Relaxed crystal structures

BaIn4Te7 (Pc), relaxed in r2SCAN+rVV10:
{"group": "Pn", "cell": {"a": 8.669, "b": 7.456, "c": 13.97, "beta": 90.12}, "sites": [["Ba", "2a", 0.02, 0.2833, 0], ["In", "2a", 0.4811, 0.0015, 0.052], ["In", "2a", 1.0181, 0.6505, 0.3195], ["In", "2a", 0.77, 0.1942, 0.3073], ["In", "2a", 0.2773, 0.1772, 0.3319], ["Te", "2a", 0.4269, 0.3611, 1.0113], ["Te", "2a", 0.2108, 0.8182, 1.0027], ["Te", "2a", 0.7825, 0.8961, 1.0242], ["Te", "2a", 0.0318, 0.0061, 0.2378], ["Te", "2a", 0.5207, 0.9683, 0.2559], ["Te", "2a", 0.3211, 0.5338, 0.2883], ["Te", "2a", 0.7964, 0.4999, 0.197]]}

In4SnTe7 (Pc), relaxed in r2SCAN+rVV10:
{"group": "Pc", "cell": {"a": 8.571, "b": 7.625, "c": 14.864, "beta": 108.65}, "sites": [["Sn", "2a", 0.02, 0.8333, 0.04], ["In", "2a", 0.5456, 0.7538, 0.0878], ["In", "2a", 0.4151, 0.9183, 0.3493], ["In", "2a", 0.1583, 0.4324, 0.3384], ["In", "2a", 0.6661, 0.421, 0.3442], ["Te", "2a", 0.5463, 0.1018, 0.043], ["Te", "2a", 0.2571, 0.5496, 0.0389], ["Te", "2a", 0.7872, 0.5481, 0.0439], ["Te", "2a", 0.1065, 0.7707, 0.2633], ["Te", "2a", 0.6707, 0.7711, 0.2891], ["Te", "2a", 0.3652, 0.2488, 0.2563], ["Te", "2a", 0.8919, 0.2055, 0.3013]]}
